Relaxed structures: Ra2ScSbO6

The amount of Se in Ra2ScSbO6 was varied, by putting it in place of one O atom in cells of 40 and 10 atoms. In each cell the atoms and the lattice relaxed.

Ra2ScSbO6 (Fm-3m), relaxed in r2SCAN+D3(BJ):
{"group": "Fm-3m", "cell": {"a": 8.299}, "sites": [["O", "24e", 0, 0, 0.2574], ["Ra", "8c", 0.25, 0.25, 0.25], ["Sb", "4b", 0, 0, 0.5], ["Sc", "4a", 0, 0, 0]]}

Se substituting for O in Ra2ScSbO6 (Fm-3m), 4.17% Se, relaxed in HSE06:
{"group": "P4mm", "cell": {"a": 8.29, "c": 8.749}, "sites": [["O", "1a", 0, 0, 0.261], ["O", "1a", 0, 0, 0.7268], ["O", "1b", 0.5, 0.5, 0.255], ["O", "2c", 0, 0.5, 0.2407], ["O", "2c", 0, 0.5, 0.7753], ["O", "4e", 0, 0.2422, 0.4959], ["O", "4e", 0, 0.2542, 0.0045], ["O", "4f", 0.2401, 0.5, 0.0162], ["O", "4f", 0.255, 0.5, 0.4787], ["Ra", "4d", 0.2371, 0.2371, 0.7525], ["Ra", "4d", 0.2475, 0.2475, 0.2488], ["Sb", "1a", 0, 0, 0.4959], ["Sb", "1b", 0.5, 0.5, 0.4754], ["Sb", "2c", 0, 0.5, 0.0042], ["Sc", "1a", 0, 0, 0.0195], ["Sc", "1b", 0.5, 0.5, 0.0316], ["Sc", "2c", 0, 0.5, 0.4793], ["Se", "1b", 0.5, 0.5, 0.7496]]}

Se substituting for O in Ra2ScSbO6 (Fm-3m), 4.17% Se, relaxed in PBEsol:
{"group": "P4mm", "cell": {"a": 8.29, "c": 8.654}, "sites": [["O", "1a", 0, 0, 0.259], ["O", "1a", 0, 0, 0.7362], ["O", "1b", 0.5, 0.5, 0.254], ["O", "2c", 0, 0.5, 0.2422], ["O", "2c", 0, 0.5, 0.767], ["O", "4e", 0, 0.2433, 0.499], ["O", "4e", 0, 0.2533, 0.002], ["O", "4f", 0.2418, 0.5, 0.0136], ["O", "4f", 0.2532, 0.5, 0.4798], ["Ra", "4d", 0.238, 0.238, 0.7524], ["Ra", "4d", 0.2468, 0.2468, 0.2495], ["Sb", "1a", 0, 0, 0.4979], ["Sb", "1b", 0.5, 0.5, 0.4767], ["Sb", "2c", 0, 0.5, 0.0029], ["Sc", "1a", 0, 0, 0.0109], ["Sc", "1b", 0.5, 0.5, 0.0311], ["Sc", "2c", 0, 0.5, 0.4867], ["Se", "1b", 0.5, 0.5, 0.7514]]}

Se substituting for O in Ra2ScSbO6 (Fm-3m), 4.17% Se, relaxed in r2SCAN:
{"group": "P4mm", "cell": {"a": 8.326, "c": 8.731}, "sites": [["O", "1a", 0, 0, 0.2603], ["O", "1a", 0, 0, 0.7304], ["O", "1b", 0.5, 0.5, 0.255], ["O", "2c", 0, 0.5, 0.2412], ["O", "2c", 0, 0.5, 0.7719], ["O", "4e", 0, 0.2422, 0.4969], ["O", "4e", 0, 0.2542, 0.0034], ["O", "4f", 0.2402, 0.5, 0.0149], ["O", "4f", 0.2548, 0.5, 0.4798], ["Ra", "4d", 0.2376, 0.2376, 0.7522], ["Ra", "4d", 0.2471, 0.2471, 0.249], ["Sb", "1a", 0, 0, 0.4969], ["Sb", "1b", 0.5, 0.5, 0.4762], ["Sb", "2c", 0, 0.5, 0.0036], ["Sc", "1a", 0, 0, 0.0155], ["Sc", "1b", 0.5, 0.5, 0.0313], ["Sc", "2c", 0, 0.5, 0.4829], ["Se", "1b", 0.5, 0.5, 0.7505]]}

Se substituting for O in Ra2ScSbO6 (Fm-3m), 4.17% Se, relaxed in r2SCAN+D3(BJ):
{"group": "P4mm", "cell": {"a": 8.304, "c": 8.674}, "sites": [["O", "1a", 0, 0, 0.26], ["O", "1a", 0, 0, 0.7331], ["O", "1b", 0.5, 0.5, 0.2552], ["O", "2c", 0, 0.5, 0.2412], ["O", "2c", 0, 0.5, 0.769], ["O", "4e", 0, 0.2422, 0.4979], ["O", "4e", 0, 0.2543, 0.0024], ["O", "4f", 0.2405, 0.5, 0.0139], ["O", "4f", 0.2546, 0.5, 0.4808], ["Ra", "4d", 0.2381, 0.2381, 0.7518], ["Ra", "4d", 0.2468, 0.2468, 0.2492], ["Sb", "1a", 0, 0, 0.4973], ["Sb", "1b", 0.5, 0.5, 0.4767], ["Sb", "2c", 0, 0.5, 0.0032], ["Sc", "1a", 0, 0, 0.0121], ["Sc", "1b", 0.5, 0.5, 0.0312], ["Sc", "2c", 0, 0.5, 0.4862], ["Se", "1b", 0.5, 0.5, 0.7511]]}

Se substituting for O in Ra2ScSbO6 (Fm-3m), 16.7% Se, relaxed in HSE06:
10
Lattice="0 4.2509 4.2509 4.6408 0 4.2509 4.6408 4.2509 0" pbc="T T T"
Ra 2.121 2.125 2.125
O 4.758 4.251 2.204
O 4.758 2.204 4.251
Se 2.366 4.251 4.251
Sb 4.837 4.251 4.251
O 6.899 4.251 4.251
Sc 9.034 4.251 4.251
O 4.758 6.298 4.251
O 4.758 4.251 6.298
Ra 6.761 6.376 6.376

Se substituting for O in Ra2ScSbO6 (Fm-3m), 16.7% Se, relaxed in PBEsol:
10
Lattice="0 4.2395 4.2395 4.6228 0 4.2395 4.6228 4.2395 0" pbc="T T T"
Ra 2.119 2.12 2.12
O 4.74 4.24 2.171
O 4.74 2.171 4.24
Se 2.349 4.24 4.24
Sb 4.812 4.24 4.24
O 6.879 4.24 4.24
Sc 8.992 4.24 4.24
O 4.74 6.308 4.24
O 4.74 4.24 6.308
Ra 6.742 6.359 6.359

Se substituting for O in Ra2ScSbO6 (Fm-3m), 16.7% Se, relaxed in r2SCAN:
10
Lattice="0 4.267 4.267 4.6312 0 4.267 4.6312 4.267 0" pbc="T T T"
Ra 2.173 2.134 2.134
O 4.727 4.267 2.209
O 4.727 2.209 4.267
Se 2.34 4.267 4.267
Sb 4.82 4.267 4.267
O 6.88 4.267 4.267
Sc 9.018 4.267 4.267
O 4.727 6.325 4.267
O 4.727 4.267 6.325
Ra 6.804 6.401 6.401

Se substituting for O in Ra2ScSbO6 (Fm-3m), 16.7% Se, relaxed in r2SCAN+D3(BJ):
10
Lattice="0 4.2515 4.2515 4.6089 0 4.2515 4.6089 4.2515 0" pbc="T T T"
Ra 2.182 2.126 2.126
O 4.697 4.251 2.198
O 4.697 2.198 4.251
Se 2.322 4.251 4.251
Sb 4.794 4.251 4.251
O 6.846 4.251 4.251
Sc 8.974 4.251 4.251
O 4.697 6.305 4.251
O 4.697 4.251 6.305
Ra 6.791 6.377 6.377
